Relaxed point defects in Cu2MoO4 (Fddd)

Each is one defect in a periodic cell, named by the atoms that it adds and removes. Nearby atoms may have rearranged, and its site needn't be the most stable one. Unless it was free, the lattice is the bulk crystal's, which may come from another functional.

Ta in place of one Mo atom (Cu20Mo9O40Ta, atomic moments summing to 1 μB), loosely relaxed in HSE06:
70
Lattice="0 0 9.9495 -8.9169 -4.63 4.9747 4.4584 -9.26 4.9747" pbc="T T T"
O -2.231 -2.375 2.186
Cu -1.003 -1.056 2.484
Cu 1.105 -3.568 2.597
O -0.104 -6.785 4.787
O -2.062 -4.812 4.807
Cu -3.349 -3.519 4.843
Cu -5.634 -5.799 5.048
O -6.937 -4.54 5.02
O 2.041 -4.429 5.139
O 0.085 -2.47 5.175
Cu -1.265 -1.247 5.16
Mo -3.309 -8.038 6.225
Mo 1.134 -3.402 6.226
O -2.263 -7.035 7.202
O -4.24 -8.991 7.369
Cu -1.047 -5.682 7.352
O 0.196 -4.337 7.381
O -0.157 -9.513 7.543
Cu 1.048 -8.139 7.55
O -4.62 -4.875 7.623
Cu -3.409 -3.5 7.585
O -0.124 -0.288 7.571
O -6.567 -6.864 7.67
O 2.234 -6.755 7.683
O -2.174 -2.155 7.699
Mo -1.113 -10.456 8.68
Mo -5.581 -5.858 8.696
Mo -1.111 -1.196 8.708
O -0.091 -11.411 9.728
O -2.033 -9.412 9.74
O -6.61 -4.861 9.739
Cu -3.337 -8.141 9.827
O -4.578 -6.798 9.772
Cu 1.134 -3.495 9.832
O -0.144 -2.196 9.765
Cu -5.635 -10.385 10.065
O 2.012 -9.118 10.135
O 0.158 -7.045 10.136
Cu -1.101 -5.728 10.066
O -2.384 -4.433 10.107
O -4.324 -2.441 10.134
O -4.434 -11.721 10.167
Ta -3.317 -12.707 11.207
Mo 1.143 -8.028 11.199
Mo -3.287 -3.385 11.181
O -2.155 -11.674 12.138
O -6.71 -7.033 12.148
O 2.229 -7.06 12.162
Cu -1.006 -10.298 12.317
Cu -5.484 -5.678 12.325
O -4.231 -4.334 12.323
O 0.171 -8.912 12.361
O -4.595 -9.542 12.597
Cu -3.333 -8.217 12.564
O -0.164 -4.882 12.563
O -4.205 -13.616 12.651
O -2.159 -6.824 12.685
Mo -5.611 -10.465 13.676
Mo -1.124 -5.831 13.684
Cu -3.611 -13.037 14.413
O -4.652 -11.544 14.702
O 2.437 -9.409 14.749
O -6.49 -9.416 14.76
Cu 1.164 -8.1 14.792
Cu -1.084 -10.339 15.023
O -2.399 -9.067 15.082
O -4.346 -7.08 15.148
Cu -5.455 -10.358 17.336
O -2.144 -11.463 17.642
Cu -3.302 -12.876 17.675

Ta in place of one Mo atom (Cu20Mo9O40Ta, charge -1), loosely relaxed in HSE06:
70
Lattice="0 0 9.9495 -8.9169 -4.63 4.9747 4.4584 -9.26 4.9747" pbc="T T T"
O -2.356 -2.508 2.303
Cu -1.126 -1.17 2.389
Cu 1.112 -3.469 2.598
O -0.127 -6.766 4.795
O -2.102 -4.812 4.795
Cu -3.357 -3.488 4.863
Cu -5.561 -5.801 5.076
O -6.788 -4.491 5.067
Cu -1.098 -1.135 5.057
O 2.087 -4.452 5.161
O 0.118 -2.495 5.161
Mo -3.332 -8.106 6.223
Mo 1.104 -3.472 6.224
O -4.314 -9.094 7.279
O -2.351 -7.124 7.293
O 0.122 -4.456 7.292
Cu -1.117 -5.788 7.359
O -0.117 -9.437 7.625
Cu 1.143 -8.12 7.569
Cu -3.363 -3.46 7.569
O -2.108 -2.138 7.623
O -0.145 -0.175 7.627
O -6.532 -6.799 7.661
O 2.339 -6.747 7.663
O -4.566 -4.825 7.664
Mo -1.105 -10.417 8.691
Mo -5.569 -5.795 8.719
Mo -1.123 -1.158 8.691
O -0.105 -11.385 9.749
O -2.074 -9.414 9.747
O -0.155 -2.163 9.746
Cu -3.353 -8.12 9.838
O -4.588 -6.779 9.787
O -6.553 -4.817 9.783
Cu 1.121 -3.46 9.838
O -4.355 -11.715 10.036
Cu -5.58 -10.402 10.049
O 2.104 -9.072 10.13
O 0.135 -7.11 10.114
Cu -1.11 -5.785 10.052
O -2.358 -4.464 10.117
O -4.327 -2.501 10.132
Ta -3.345 -12.732 11.195
Mo 1.113 -8.093 11.186
Mo -3.341 -3.484 11.188
O 0.127 -9.072 12.246
Cu -1.111 -10.403 12.335
O -6.834 -7.113 12.256
O 2.087 -7.106 12.251
O -4.318 -4.472 12.25
O -4.365 -13.743 12.351
O -2.329 -11.721 12.353
Cu -5.598 -5.771 12.358
Cu -3.332 -8.109 12.545
O -4.611 -9.402 12.634
O -2.089 -6.774 12.616
O -0.135 -4.799 12.618
Mo -5.575 -10.408 13.691
Mo -1.113 -5.787 13.68
Cu -3.344 -12.733 14.741
O 2.333 -9.454 14.726
O -4.592 -11.388 14.754
O -6.557 -9.427 14.763
Cu 1.123 -8.094 14.812
Cu -1.122 -10.435 15.004
O -2.344 -9.08 15.109
O -4.311 -7.121 15.11
Cu -5.554 -10.432 17.33
Cu -3.343 -12.732 17.58
O -2.084 -11.399 17.575
